Relaxed structures from a DFT study of these cases:
- (ethylcyclopentadienyl)(pyrrolyl)ruthenium adsorbed on amorphous Al2O3 with 7.2 OH per nm²
- the reaction O-H* + Ru(EtCp)(NC4H4) → O-Ru(EtCp)* + pyrrole (Ru(EtCp)(NC4H4) = (ethylcyclopentadienyl)(pyrrolyl)ruthenium) on amorphous Al2O3 with 7.2 OH per nm²
- the reaction O-H* + Ru(EtCp)(NC4H4) → O-Ru(NC4H4)* + EtCpH (Ru(EtCp)(NC4H4) = (ethylcyclopentadienyl)(pyrrolyl)ruthenium) on amorphous Al2O3 with 7.2 OH per nm²

They can include metastable forms and reference structures, such as a clean host or a free molecule. Learned potentials proposed many of the starting structures, and made any amorphous part.

A slab (Al36C11H27NO61Ru), relaxed in r2SCAN+rVV10 with the first 52 atoms held:
137
Lattice="10.3634 0 0 -0.0736 10.699 0 0 0 32.5" pbc="T T F"
H 0.559 4.656 6
H 9.607 0.713 6.198
H 5.632 10.403 6.731
O 0.467 5.129 6.828
O 9.748 10.666 6.761
H 9.216 6.821 7.071
O 5.081 10.394 7.52
H 5.85 3.325 7.611
H 1.074 0.032 7.696
O 8.667 6.339 7.703
O 9.895 2.857 7.856
O 7.309 9.059 7.923
O 7.394 1.112 8.008
O 5.21 2.731 8.013
O 2.407 3.369 8.13
Al 9.449 4.684 8.081
Al 1.776 5.05 8.104
O 2.843 6.349 8.106
Al 8.641 10.293 8.097
O 1.708 0.529 8.281
Al 1.059 2.227 8.485
Al 5.694 1.061 8.626
O 7.882 4.029 8.639
O 9.609 8.793 8.656
Al 8.473 2.212 8.85
Al 5.698 9.097 8.78
Al 8.071 7.672 8.858
O 3.776 9.044 9.201
Al 3.864 3.176 9.336
O 0.419 4.942 9.326
O 9.387 0.712 9.424
Al 3.141 7.388 9.432
O 4.031 1.361 9.509
O 6.329 7.542 9.528
Al 2.936 10.63 9.5
O 5.972 10.427 9.972
Al 6.879 4.149 10.114
O 0.801 2.328 10.245
O 5.134 4.168 10.174
Al 10.305 8.272 10.16
O 1.593 7.613 10.329
O 9.011 7.104 10.36
O 7.605 2.534 10.503
O 2.728 4.054 10.619
Al 0.226 0.58 10.739
O 4.096 6.629 10.674
Al 0.954 4.024 10.782
O 1.936 10.629 10.955
O 7.274 5.504 11.122
Al 5.875 6.843 11.183
O 9.971 9.604 11.252
Al 4.009 4.947 11.604
Al 5.895 10.122 11.646
Al 8.885 5.938 11.72
O 10.039 4.536 11.949
Al 8.031 1.82 12.085
Al 1.994 7.27 12.075
O 9.75 1.319 12.217
O 6.372 8.448 12.209
O 2.471 5.646 12.547
O 4.39 10.534 12.506
O 6.882 0.575 12.58
O 5.233 5.972 12.616
O 4.538 3.551 12.744
O 0.276 7.429 12.66
Al 2.552 10.389 12.684
Al 10.089 9.125 12.897
O 2.753 8.528 13.057
O 7.701 3.129 13.204
O 2.305 1.423 13.325
O 8.599 5.943 13.529
O 0.886 10.215 13.533
Al 0.4 1.192 13.717
Al 3.504 2.585 13.801
Al 6.045 3.339 13.761
Al 9.564 4.355 13.814
Al 7.066 8.469 13.896
Al 5.351 0.227 14.042
O 8.812 8.636 13.963
Al 2.247 5.339 14.276
Al 5.152 6.113 14.32
O 0.257 2.901 14.373
Al 9.957 7.007 14.422
O 5.083 1.91 14.492
O 0.532 5.471 14.515
H 1.196 3.255 14.644
O 2.621 3.725 14.77
O 6.618 9.983 14.793
O 6.031 4.683 14.898
O 3.497 6.525 14.86
O 6.467 7.147 14.876
Al 2.875 8.301 14.919
O 3.888 9.975 14.924
O 9.42 0.891 14.951
O 1.027 8.009 15.158
O 8.648 4.137 15.413
Al 7.588 5.62 15.421
Al 8.036 10.649 15.66
Al 9.2 2.505 15.863
O 8.96 6.808 15.939
H 3.932 10.026 15.893
H 0.891 8.192 16.095
H 8.685 7.655 16.345
O 7.629 1.574 16.368
H 4.711 2.627 16.665
O 3.105 8.487 16.699
O 8.431 9.442 16.85
H 6.96 1.871 16.986
H 3.098 4.728 16.959
H 3.181 7.666 17.185
H 5.719 7.354 17.35
O 10.075 2.506 17.357
H 0.582 2.902 17.407
N 7.046 5.661 17.354
H 9.035 9.703 17.547
C 4.425 3.063 17.612
C 3.568 4.193 17.768
C 6.253 6.634 17.952
H 8.411 4.19 18.141
C 7.679 4.954 18.37
Ru 5.525 4.689 18.575
H 0.739 4.995 18.714
C 4.841 2.645 18.91
H 5.49 1.812 19.141
C 3.444 4.486 19.161
H 2.69 6.476 19.202
C 6.387 6.554 19.36
C 7.292 5.485 19.625
C 1.094 5.13 19.738
C 2.568 5.541 19.758
C 4.243 3.526 19.865
H 5.9 7.192 20.079
H 0.473 5.895 20.207
H 0.941 4.188 20.268
H 7.635 5.144 20.588
H 2.893 5.743 20.782
H 4.363 3.478 20.938

A slab (Al36C11H27NO61Ru), relaxed in r2SCAN+rVV10 with the first 52 atoms held:
137
Lattice="10.3634 0 0 -0.0736 10.699 0 0 0 32.5" pbc="T T F"
H 0.559 4.656 6
H 9.607 0.713 6.198
H 5.632 10.403 6.731
O 0.467 5.129 6.828
O 9.748 10.666 6.761
H 9.216 6.821 7.071
O 5.081 10.394 7.52
H 5.85 3.325 7.611
H 1.074 0.032 7.696
O 8.667 6.339 7.703
O 9.895 2.857 7.856
O 7.309 9.059 7.923
O 7.394 1.112 8.008
O 5.21 2.731 8.013
O 2.407 3.369 8.13
Al 9.449 4.684 8.081
Al 1.776 5.05 8.104
O 2.843 6.349 8.106
Al 8.641 10.293 8.097
O 1.708 0.529 8.281
Al 1.059 2.227 8.485
Al 5.694 1.061 8.626
O 7.882 4.029 8.639
O 9.609 8.793 8.656
Al 8.473 2.212 8.85
Al 5.698 9.097 8.78
Al 8.071 7.672 8.858
O 3.776 9.044 9.201
Al 3.864 3.176 9.336
O 0.419 4.942 9.326
O 9.387 0.712 9.424
Al 3.141 7.388 9.432
O 4.031 1.361 9.509
O 6.329 7.542 9.528
Al 2.936 10.63 9.5
O 5.972 10.427 9.972
Al 6.879 4.149 10.114
O 0.801 2.328 10.245
O 5.134 4.168 10.174
Al 10.305 8.272 10.16
O 1.593 7.613 10.329
O 9.011 7.104 10.36
O 7.605 2.534 10.503
O 2.728 4.054 10.619
Al 0.226 0.58 10.739
O 4.096 6.629 10.674
Al 0.954 4.024 10.782
O 1.936 10.629 10.955
O 7.274 5.504 11.122
Al 5.875 6.843 11.183
O 9.971 9.604 11.252
Al 4.009 4.947 11.604
Al 5.901 10.119 11.642
Al 8.888 5.939 11.719
O 10.04 4.534 11.951
Al 8.032 1.823 12.084
Al 1.991 7.265 12.075
O 9.752 1.325 12.215
O 6.371 8.442 12.202
O 4.392 10.543 12.481
O 6.88 0.579 12.578
O 2.477 5.646 12.56
O 5.233 5.97 12.622
O 0.267 7.421 12.65
O 4.533 3.546 12.74
Al 2.559 10.395 12.686
Al 10.096 9.121 12.898
O 2.746 8.53 13.049
O 7.697 3.132 13.203
O 2.306 1.436 13.327
O 8.597 5.941 13.527
O 0.889 10.22 13.531
Al 0.402 1.196 13.714
Al 6.039 3.356 13.747
Al 3.505 2.592 13.814
Al 9.565 4.358 13.818
Al 7.06 8.454 13.888
Al 5.351 0.238 14.017
O 8.806 8.641 13.959
Al 2.252 5.349 14.296
Al 5.14 6.124 14.328
O 0.256 2.902 14.381
Al 9.943 7.003 14.42
O 5.097 1.921 14.503
O 0.532 5.476 14.516
H 1.179 3.257 14.661
O 2.643 3.74 14.795
O 6.596 9.966 14.766
O 9.418 0.881 14.932
O 6.015 4.685 14.906
O 3.487 6.562 14.87
O 6.465 7.141 14.882
Al 2.85 8.335 14.915
O 3.861 10.022 14.871
O 0.995 8.021 15.143
O 8.639 4.13 15.415
Al 7.573 5.615 15.44
Al 8.022 10.635 15.612
H 3.832 10.136 15.836
Al 9.137 2.476 15.852
O 8.946 6.805 15.936
H 0.764 8.444 15.978
O 7.55 1.551 16.301
H 6.673 1.93 16.384
H 8.681 7.651 16.352
H 3.99 3.517 16.674
O 3.05 8.659 16.665
O 8.46 9.447 16.809
H 1.067 4.562 17.134
H 3.012 6.056 17.231
H 2.804 7.993 17.304
O 9.937 2.372 17.38
N 7.086 5.632 17.383
H 0.478 2.65 17.511
H 5.766 7.332 17.464
H 8.92 9.766 17.587
C 4.107 3.552 17.748
H 0.534 6.109 17.735
C 1.162 5.249 17.975
C 6.352 6.623 18.029
H 8.496 4.154 18.086
H 5.457 1.813 18.217
C 2.619 5.658 18.171
C 7.798 4.936 18.356
C 4.892 2.669 18.553
C 3.507 4.534 18.598
Ru 5.67 4.697 18.737
H 0.757 4.763 18.866
H 2.692 6.456 18.919
C 6.608 6.565 19.422
C 7.525 5.495 19.628
C 4.789 3.105 19.909
C 3.934 4.25 19.936
H 6.188 7.218 20.168
H 7.944 5.167 20.565
H 5.272 2.65 20.76
H 3.661 4.818 20.813

A slab (Al36C11H27NO61Ru), relaxed in r2SCAN+rVV10 with the first 52 atoms held:
137
Lattice="10.3634 0 0 -0.0736 10.699 0 0 0 32.5" pbc="T T F"
H 0.559 4.656 6
H 9.607 0.713 6.198
H 5.632 10.403 6.731
O 0.467 5.129 6.828
O 9.748 10.666 6.761
H 9.216 6.821 7.071
O 5.081 10.394 7.52
H 5.85 3.325 7.611
H 1.074 0.032 7.696
O 8.667 6.339 7.703
O 9.895 2.857 7.856
O 7.309 9.059 7.923
O 7.394 1.112 8.008
O 5.21 2.731 8.013
O 2.407 3.369 8.13
Al 9.449 4.684 8.081
Al 1.776 5.05 8.104
O 2.843 6.349 8.106
Al 8.641 10.293 8.097
O 1.708 0.529 8.281
Al 1.059 2.227 8.485
Al 5.694 1.061 8.626
O 7.882 4.029 8.639
O 9.609 8.793 8.656
Al 8.473 2.212 8.85
Al 5.698 9.097 8.78
Al 8.071 7.672 8.858
O 3.776 9.044 9.201
Al 3.864 3.176 9.336
O 0.419 4.942 9.326
O 9.387 0.712 9.424
Al 3.141 7.388 9.432
O 4.031 1.361 9.509
O 6.329 7.542 9.528
Al 2.936 10.63 9.5
O 5.972 10.427 9.972
Al 6.879 4.149 10.114
O 0.801 2.328 10.245
O 5.134 4.168 10.174
Al 10.305 8.272 10.16
O 1.593 7.613 10.329
O 9.011 7.104 10.36
O 7.605 2.534 10.503
O 2.728 4.054 10.619
Al 0.226 0.58 10.739
O 4.096 6.629 10.674
Al 0.954 4.024 10.782
O 1.936 10.629 10.955
O 7.274 5.504 11.122
Al 5.875 6.843 11.183
O 9.971 9.604 11.252
Al 4.009 4.947 11.604
Al 5.903 10.115 11.643
Al 8.887 5.944 11.721
O 10.036 4.537 11.945
Al 8.033 1.82 12.082
Al 1.987 7.263 12.076
O 9.751 1.314 12.221
O 6.384 8.447 12.216
O 4.398 10.531 12.495
O 6.883 0.575 12.579
O 2.474 5.646 12.557
O 5.229 5.976 12.616
O 0.261 7.414 12.648
O 4.545 3.544 12.73
Al 2.563 10.382 12.679
Al 10.098 9.113 12.899
O 2.745 8.525 13.055
O 7.705 3.126 13.205
O 2.316 1.418 13.326
O 8.59 5.938 13.532
O 0.894 10.21 13.526
Al 0.423 1.192 13.705
Al 3.515 2.584 13.794
Al 6.045 3.34 13.753
Al 9.562 4.356 13.807
Al 7.07 8.468 13.91
Al 5.378 0.232 14.025
O 8.821 8.636 13.981
O 0.262 2.907 14.34
Al 2.247 5.35 14.294
Al 5.142 6.128 14.319
Al 9.936 6.996 14.434
O 5.093 1.91 14.486
O 0.528 5.475 14.513
H 1.189 3.262 14.633
O 2.631 3.731 14.754
O 6.651 10.001 14.795
O 6.019 4.688 14.88
O 3.489 6.553 14.871
O 6.459 7.15 14.886
Al 2.856 8.32 14.924
O 3.925 9.967 14.9
O 9.489 0.881 14.984
O 0.993 8.015 15.149
O 8.652 4.122 15.416
Al 7.569 5.595 15.427
Al 8.082 10.641 15.662
Al 9.255 2.511 15.86
H 3.924 10.062 15.867
O 8.93 6.776 15.954
H 0.758 8.439 15.982
O 7.715 1.555 16.412
H 8.667 7.619 16.373
H 3.344 3.62 16.699
O 3.043 8.619 16.687
O 8.51 9.415 16.827
H 5.215 1.774 16.959
H 7.05 1.907 17.008
O 10.23 2.694 17.285
H 1.319 4.857 17.331
N 6.961 5.528 17.344
H 2.716 7.952 17.29
H 2.694 5.969 17.439
H 5.371 6.98 17.354
H 0.397 1.967 17.611
C 3.793 3.326 17.637
H 8.823 9.676 17.693
C 4.82 2.347 17.785
C 6.007 6.336 17.945
C 1.856 5.538 17.995
H 8.508 4.251 18.126
H 1.161 6.335 18.269
C 7.663 4.887 18.357
Ru 5.564 4.279 18.532
C 3.455 3.825 18.928
C 5.142 2.241 19.169
C 2.362 4.803 19.231
C 6.116 6.234 19.354
H 5.878 1.585 19.609
C 7.171 5.311 19.616
H 1.529 4.247 19.678
C 4.311 3.169 19.875
H 2.709 5.505 19.995
H 5.519 6.767 20.075
H 7.54 4.998 20.579
H 4.308 3.332 20.943

A slab (Al36C11H27NO61Ru), relaxed in r2SCAN+rVV10 with the first 52 atoms held:
137
Lattice="10.3634 0 0 -0.0736 10.699 0 0 0 32.5" pbc="T T F"
H 0.559 4.656 6
H 9.607 0.713 6.198
H 5.632 10.403 6.731
O 0.467 5.129 6.828
O 9.748 10.666 6.761
H 9.216 6.821 7.071
O 5.081 10.394 7.52
H 5.85 3.325 7.611
H 1.074 0.032 7.696
O 8.667 6.339 7.703
O 9.895 2.857 7.856
O 7.309 9.059 7.923
O 7.394 1.112 8.008
O 5.21 2.731 8.013
O 2.407 3.369 8.13
Al 9.449 4.684 8.081
Al 1.776 5.05 8.104
O 2.843 6.349 8.106
Al 8.641 10.293 8.097
O 1.708 0.529 8.281
Al 1.059 2.227 8.485
Al 5.694 1.061 8.626
O 7.882 4.029 8.639
O 9.609 8.793 8.656
Al 8.473 2.212 8.85
Al 5.698 9.097 8.78
Al 8.071 7.672 8.858
O 3.776 9.044 9.201
Al 3.864 3.176 9.336
O 0.419 4.942 9.326
O 9.387 0.712 9.424
Al 3.141 7.388 9.432
O 4.031 1.361 9.509
O 6.329 7.542 9.528
Al 2.936 10.63 9.5
O 5.972 10.427 9.972
Al 6.879 4.149 10.114
O 0.801 2.328 10.245
O 5.134 4.168 10.174
Al 10.305 8.272 10.16
O 1.593 7.613 10.329
O 9.011 7.104 10.36
O 7.605 2.534 10.503
O 2.728 4.054 10.619
Al 0.226 0.58 10.739
O 4.096 6.629 10.674
Al 0.954 4.024 10.782
O 1.936 10.629 10.955
O 7.274 5.504 11.122
Al 5.875 6.843 11.183
O 9.971 9.604 11.252
Al 4.009 4.947 11.604
Al 5.893 10.122 11.645
Al 8.891 5.933 11.7
O 10.053 4.551 11.947
Al 8.022 1.813 12.084
Al 1.99 7.269 12.084
O 9.746 1.318 12.219
O 6.374 8.444 12.192
O 4.392 10.519 12.515
O 6.905 0.547 12.571
O 2.477 5.651 12.568
O 5.234 5.972 12.62
O 4.523 3.564 12.746
O 0.27 7.423 12.666
Al 2.55 10.393 12.689
Al 10.091 9.124 12.897
O 2.735 8.532 13.072
O 7.648 3.125 13.175
O 2.319 1.416 13.33
O 8.612 5.922 13.513
O 0.876 10.222 13.536
Al 0.399 1.203 13.726
Al 3.502 2.588 13.81
Al 6.02 3.33 13.76
Al 9.667 4.347 13.805
Al 7.063 8.5 13.873
O 8.813 8.612 13.961
Al 5.332 0.221 14.062
O 0.326 2.924 14.28
Al 2.268 5.352 14.309
Al 5.128 6.134 14.323
O 5.081 1.91 14.465
O 0.547 5.503 14.538
Al 9.959 7.032 14.454
H 1.234 3.246 14.631
O 2.673 3.75 14.799
O 6.489 7.138 14.812
O 6.615 9.983 14.784
O 6.043 4.704 14.908
O 3.495 6.564 14.882
Al 2.845 8.33 14.942
O 3.874 9.981 14.943
O 9.434 0.931 14.98
Al 7.639 5.622 15.097
O 0.982 8.038 15.177
O 8.651 4.129 15.342
Al 8.032 10.664 15.66
Al 9.069 2.499 15.921
O 8.859 6.735 15.944
H 3.891 10.073 15.912
H 0.858 8.296 16.099
H 8.568 7.585 16.336
O 7.576 1.533 16.384
H 3.982 3.1 16.713
O 2.989 8.541 16.719
O 8.457 9.402 16.788
H 6.691 1.674 16.852
H 3.107 7.743 17.233
C 4.017 2.214 17.326
O 10.116 2.602 17.296
N 5.202 1.513 17.506
H 0.086 3.479 17.489
H 6.434 4.186 17.619
H 8.974 9.649 17.557
H 7.933 5.094 17.912
C 2.941 1.55 17.976
H 1.902 1.849 17.963
C 4.89 0.41 18.291
C 6.969 4.808 18.34
H 6.389 5.721 18.496
H 5.571 10.374 18.529
C 3.503 0.4 18.597
H 2.907 10.34 19.154
Ru 4.495 2.199 19.425
H 7.83 3.183 19.457
C 7.187 4.048 19.644
H 4.39 5.094 19.688
C 4.638 4.204 20.246
C 5.926 3.582 20.304
H 7.731 4.687 20.35
C 3.724 3.43 21.028
C 5.799 2.425 21.141
H 2.675 3.64 21.172
H 6.599 1.74 21.38
C 4.446 2.33 21.587
H 4.038 1.565 22.228

A slab (Al36C11H27NO61Ru), relaxed in r2SCAN+rVV10 with the first 52 atoms held:
137
Lattice="10.3634 0 0 -0.0736 10.699 0 0 0 32.5" pbc="T T F"
H 0.559 4.656 6
H 9.607 0.713 6.198
H 5.632 10.403 6.731
O 0.467 5.129 6.828
O 9.748 10.666 6.761
H 9.216 6.821 7.071
O 5.081 10.394 7.52
H 5.85 3.325 7.611
H 1.074 0.032 7.696
O 8.667 6.339 7.703
O 9.895 2.857 7.856
O 7.309 9.059 7.923
O 7.394 1.112 8.008
O 5.21 2.731 8.013
O 2.407 3.369 8.13
Al 9.449 4.684 8.081
Al 1.776 5.05 8.104
O 2.843 6.349 8.106
Al 8.641 10.293 8.097
O 1.708 0.529 8.281
Al 1.059 2.227 8.485
Al 5.694 1.061 8.626
O 7.882 4.029 8.639
O 9.609 8.793 8.656
Al 8.473 2.212 8.85
Al 5.698 9.097 8.78
Al 8.071 7.672 8.858
O 3.776 9.044 9.201
Al 3.864 3.176 9.336
O 0.419 4.942 9.326
O 9.387 0.712 9.424
Al 3.141 7.388 9.432
O 4.031 1.361 9.509
O 6.329 7.542 9.528
Al 2.936 10.63 9.5
O 5.972 10.427 9.972
Al 6.879 4.149 10.114
O 0.801 2.328 10.245
O 5.134 4.168 10.174
Al 10.305 8.272 10.16
O 1.593 7.613 10.329
O 9.011 7.104 10.36
O 7.605 2.534 10.503
O 2.728 4.054 10.619
Al 0.226 0.58 10.739
O 4.096 6.629 10.674
Al 0.954 4.024 10.782
O 1.936 10.629 10.955
O 7.274 5.504 11.122
Al 5.875 6.843 11.183
O 9.971 9.604 11.252
Al 4.009 4.947 11.604
Al 5.893 10.121 11.645
Al 8.891 5.933 11.7
O 10.053 4.551 11.947
Al 8.022 1.813 12.084
Al 1.989 7.269 12.085
O 9.746 1.318 12.218
O 6.375 8.443 12.192
O 4.393 10.518 12.515
O 6.906 0.546 12.57
O 2.477 5.65 12.568
O 5.234 5.972 12.621
O 4.523 3.565 12.747
O 0.268 7.422 12.666
Al 2.551 10.392 12.689
Al 10.091 9.124 12.898
O 2.735 8.532 13.073
O 7.647 3.125 13.174
O 2.32 1.416 13.329
O 8.612 5.923 13.513
O 0.877 10.223 13.535
Al 0.4 1.204 13.724
Al 3.502 2.588 13.811
Al 6.019 3.33 13.76
Al 9.669 4.348 13.805
Al 7.063 8.499 13.873
O 8.813 8.614 13.963
Al 5.333 0.221 14.062
O 0.328 2.925 14.279
Al 2.269 5.351 14.309
Al 5.127 6.135 14.324
O 5.081 1.91 14.465
O 0.548 5.504 14.539
Al 9.959 7.031 14.456
H 1.237 3.246 14.63
O 2.673 3.749 14.8
O 6.489 7.137 14.811
O 6.616 9.982 14.783
O 6.042 4.704 14.909
O 3.493 6.564 14.882
Al 2.844 8.33 14.943
O 3.873 9.983 14.942
O 9.434 0.932 14.976
Al 7.638 5.62 15.096
O 0.979 8.041 15.177
O 8.65 4.127 15.34
Al 8.037 10.66 15.657
Al 9.07 2.498 15.919
O 8.858 6.732 15.944
H 3.89 10.079 15.91
H 0.834 8.337 16.084
H 8.569 7.581 16.339
O 7.581 1.527 16.387
H 3.994 3.111 16.726
O 2.997 8.548 16.718
O 8.471 9.399 16.783
H 6.692 1.665 16.851
H 3.06 7.749 17.24
C 4.025 2.221 17.334
O 10.117 2.604 17.295
N 5.204 1.506 17.499
H 0.089 3.482 17.483
H 6.476 4.185 17.638
H 8.935 9.654 17.582
H 8.014 5.024 17.926
C 2.948 1.562 17.987
H 1.911 1.871 17.983
C 4.887 0.399 18.278
C 7.048 4.767 18.365
H 5.561 10.353 18.503
C 3.502 0.401 18.594
H 6.509 5.698 18.555
H 2.903 10.341 19.148
Ru 4.522 2.183 19.429
H 7.867 3.085 19.428
C 7.255 3.965 19.646
H 4.486 5.078 19.708
C 5.987 3.527 20.309
C 4.714 4.179 20.26
H 7.83 4.567 20.361
C 3.785 3.424 21.041
C 5.836 2.369 21.141
H 2.742 3.658 21.19
H 6.62 1.664 21.376
C 4.482 2.304 21.592
H 4.058 1.545 22.231

A slab (Al36C11H27NO61Ru), relaxed in r2SCAN+rVV10 with the first 52 atoms held:
137
Lattice="10.3634 0 0 -0.0736 10.699 0 0 0 32.5" pbc="T T F"
H 0.559 4.656 6
H 9.607 0.713 6.198
H 5.632 10.403 6.731
O 0.467 5.129 6.828
O 9.748 10.666 6.761
H 9.216 6.821 7.071
O 5.081 10.394 7.52
H 5.85 3.325 7.611
H 1.074 0.032 7.696
O 8.667 6.339 7.703
O 9.895 2.857 7.856
O 7.309 9.059 7.923
O 7.394 1.112 8.008
O 5.21 2.731 8.013
O 2.407 3.369 8.13
Al 9.449 4.684 8.081
Al 1.776 5.05 8.104
O 2.843 6.349 8.106
Al 8.641 10.293 8.097
O 1.708 0.529 8.281
Al 1.059 2.227 8.485
Al 5.694 1.061 8.626
O 7.882 4.029 8.639
O 9.609 8.793 8.656
Al 8.473 2.212 8.85
Al 5.698 9.097 8.78
Al 8.071 7.672 8.858
O 3.776 9.044 9.201
Al 3.864 3.176 9.336
O 0.419 4.942 9.326
O 9.387 0.712 9.424
Al 3.141 7.388 9.432
O 4.031 1.361 9.509
O 6.329 7.542 9.528
Al 2.936 10.63 9.5
O 5.972 10.427 9.972
Al 6.879 4.149 10.114
O 0.801 2.328 10.245
O 5.134 4.168 10.174
Al 10.305 8.272 10.16
O 1.593 7.613 10.329
O 9.011 7.104 10.36
O 7.605 2.534 10.503
O 2.728 4.054 10.619
Al 0.226 0.58 10.739
O 4.096 6.629 10.674
Al 0.954 4.024 10.782
O 1.936 10.629 10.955
O 7.274 5.504 11.122
Al 5.875 6.843 11.183
O 9.971 9.604 11.252
Al 4.009 4.947 11.604
Al 5.89 10.118 11.641
Al 8.892 5.939 11.705
O 10.056 4.549 11.956
Al 8.008 1.817 12.087
Al 1.987 7.264 12.082
O 9.736 1.327 12.211
O 6.372 8.446 12.19
O 4.384 10.523 12.497
O 6.885 0.554 12.572
O 2.471 5.643 12.566
O 5.234 5.969 12.62
O 0.269 7.419 12.667
Al 2.547 10.391 12.698
O 4.508 3.57 12.771
Al 10.094 9.119 12.895
O 2.744 8.525 13.059
O 7.618 3.114 13.187
O 2.292 1.435 13.309
O 8.614 5.932 13.512
O 0.875 10.224 13.531
Al 0.388 1.201 13.707
Al 3.473 2.595 13.819
Al 6.002 3.333 13.788
Al 9.674 4.376 13.811
Al 7.062 8.508 13.87
Al 5.305 0.233 14.038
O 8.811 8.628 13.957
O 0.288 2.913 14.335
Al 2.263 5.349 14.308
Al 5.126 6.141 14.323
O 5.043 1.91 14.5
Al 9.991 7.062 14.496
O 0.548 5.513 14.55
H 1.225 3.243 14.663
O 2.615 3.735 14.807
O 6.481 7.15 14.807
O 6.57 9.992 14.772
O 9.402 0.906 14.941
O 6.042 4.717 14.921
O 3.486 6.557 14.872
Al 2.822 8.331 14.93
O 3.741 10.047 14.899
Al 7.643 5.636 15.086
O 1.012 8.057 15.211
O 8.65 4.141 15.34
Al 8.019 10.643 15.65
H 3.634 10.352 15.823
Al 9.151 2.511 15.851
O 8.843 6.751 15.946
H 0.782 8.462 16.143
H 8.513 7.605 16.309
O 7.6 1.565 16.355
O 3.222 8.402 16.72
H 4.688 1.382 16.847
O 8.334 9.371 16.772
H 5.878 9.666 17.011
H 7.046 1.705 17.125
H 3.118 7.544 17.134
H 9.223 9.306 17.169
O 10.147 2.535 17.259
H 0.781 0.478 17.482
H 0.242 3.35 17.463
N 0.616 9.015 17.588
C 4.771 0.744 17.718
C 5.423 10.212 17.823
C 1.03 10.288 18.009
Ru 3.325 9.906 18.341
H 0.842 7.099 18.415
C 0.985 8.165 18.543
H 6.344 7.895 18.796
C 4.226 1.026 19.02
C 5.335 9.711 19.149
H 3.637 1.892 19.282
C 1.479 10.23 19.353
C 1.612 8.83 19.626
C 6.029 8.49 19.657
C 4.533 10.657 19.894
H 1.614 0.345 20.061
H 4.296 7.28 20.12
H 6.954 8.808 20.154
C 5.199 7.644 20.615
H 1.9 8.381 20.564
H 4.272 10.579 20.94
H 5.772 6.785 20.968
H 4.889 8.218 21.49

A slab (Al36H14O61), relaxed in r2SCAN+rVV10 with the first 52 atoms held:
111
Lattice="10.3634 0 0 -0.0736 10.699 0 0 0 32.5" pbc="T T F"
H 0.559 4.656 6
H 9.607 0.713 6.198
H 5.632 10.403 6.731
O 0.467 5.129 6.828
O 9.748 10.666 6.761
H 9.216 6.821 7.071
O 5.081 10.394 7.52
H 5.85 3.325 7.611
H 1.074 0.032 7.696
O 8.667 6.339 7.703
O 9.895 2.857 7.856
O 7.309 9.059 7.923
O 7.394 1.112 8.008
O 5.21 2.731 8.013
O 2.407 3.369 8.13
Al 9.449 4.684 8.081
Al 1.776 5.05 8.104
O 2.843 6.349 8.106
Al 8.641 10.293 8.097
O 1.708 0.529 8.281
Al 1.059 2.227 8.485
Al 5.694 1.061 8.626
O 7.882 4.029 8.639
O 9.609 8.793 8.656
Al 8.473 2.212 8.85
Al 5.698 9.097 8.78
Al 8.071 7.672 8.858
O 3.776 9.044 9.201
Al 3.864 3.176 9.336
O 0.419 4.942 9.326
O 9.387 0.712 9.424
Al 3.141 7.388 9.432
O 4.031 1.361 9.509
O 6.329 7.542 9.528
Al 2.936 10.63 9.5
O 5.972 10.427 9.972
Al 6.879 4.149 10.114
O 0.801 2.328 10.245
O 5.134 4.168 10.174
Al 10.305 8.272 10.16
O 1.593 7.613 10.329
O 9.011 7.104 10.36
O 7.605 2.534 10.503
O 2.728 4.054 10.619
Al 0.226 0.58 10.739
O 4.096 6.629 10.674
Al 0.954 4.024 10.782
O 1.936 10.629 10.955
O 7.274 5.504 11.122
Al 5.875 6.843 11.183
O 9.971 9.604 11.252
Al 4.009 4.947 11.604
Al 5.891 10.121 11.641
Al 8.892 5.934 11.7
O 10.054 4.547 11.951
Al 8.017 1.819 12.086
Al 1.985 7.266 12.085
O 9.745 1.327 12.215
O 6.376 8.448 12.192
O 4.391 10.533 12.498
O 6.892 0.554 12.574
O 2.478 5.65 12.571
O 5.234 5.972 12.622
O 0.262 7.423 12.662
Al 2.555 10.393 12.687
O 4.518 3.565 12.764
Al 10.094 9.125 12.899
O 2.733 8.532 13.064
O 7.634 3.125 13.176
O 2.315 1.425 13.324
O 8.61 5.929 13.511
O 0.882 10.225 13.53
Al 0.409 1.208 13.708
Al 3.497 2.59 13.83
Al 6.015 3.337 13.777
Al 9.675 4.361 13.809
Al 7.061 8.504 13.874
Al 5.345 0.235 14.04
O 8.814 8.633 13.973
O 0.307 2.917 14.333
Al 2.267 5.353 14.318
Al 5.126 6.142 14.327
O 5.077 1.913 14.499
O 0.547 5.514 14.526
Al 9.958 7.036 14.462
H 1.244 3.254 14.666
O 2.63 3.738 14.795
O 6.487 7.145 14.808
O 6.62 9.995 14.781
O 6.045 4.714 14.917
O 3.49 6.571 14.882
Al 2.842 8.335 14.936
O 3.888 9.987 14.905
O 9.437 0.914 14.95
Al 7.643 5.623 15.096
O 0.976 8.046 15.174
O 8.653 4.13 15.341
Al 8.057 10.645 15.639
Al 9.188 2.519 15.87
O 8.852 6.737 15.938
H 3.898 10.055 15.876
H 0.805 8.395 16.058
H 8.57 7.582 16.345
O 7.621 1.549 16.352
O 3.001 8.63 16.691
O 8.519 9.404 16.769
H 6.891 1.814 16.911
O 10.162 2.65 17.273
H 2.976 7.889 17.295
H 0.291 1.919 17.639
H 8.691 9.616 17.686
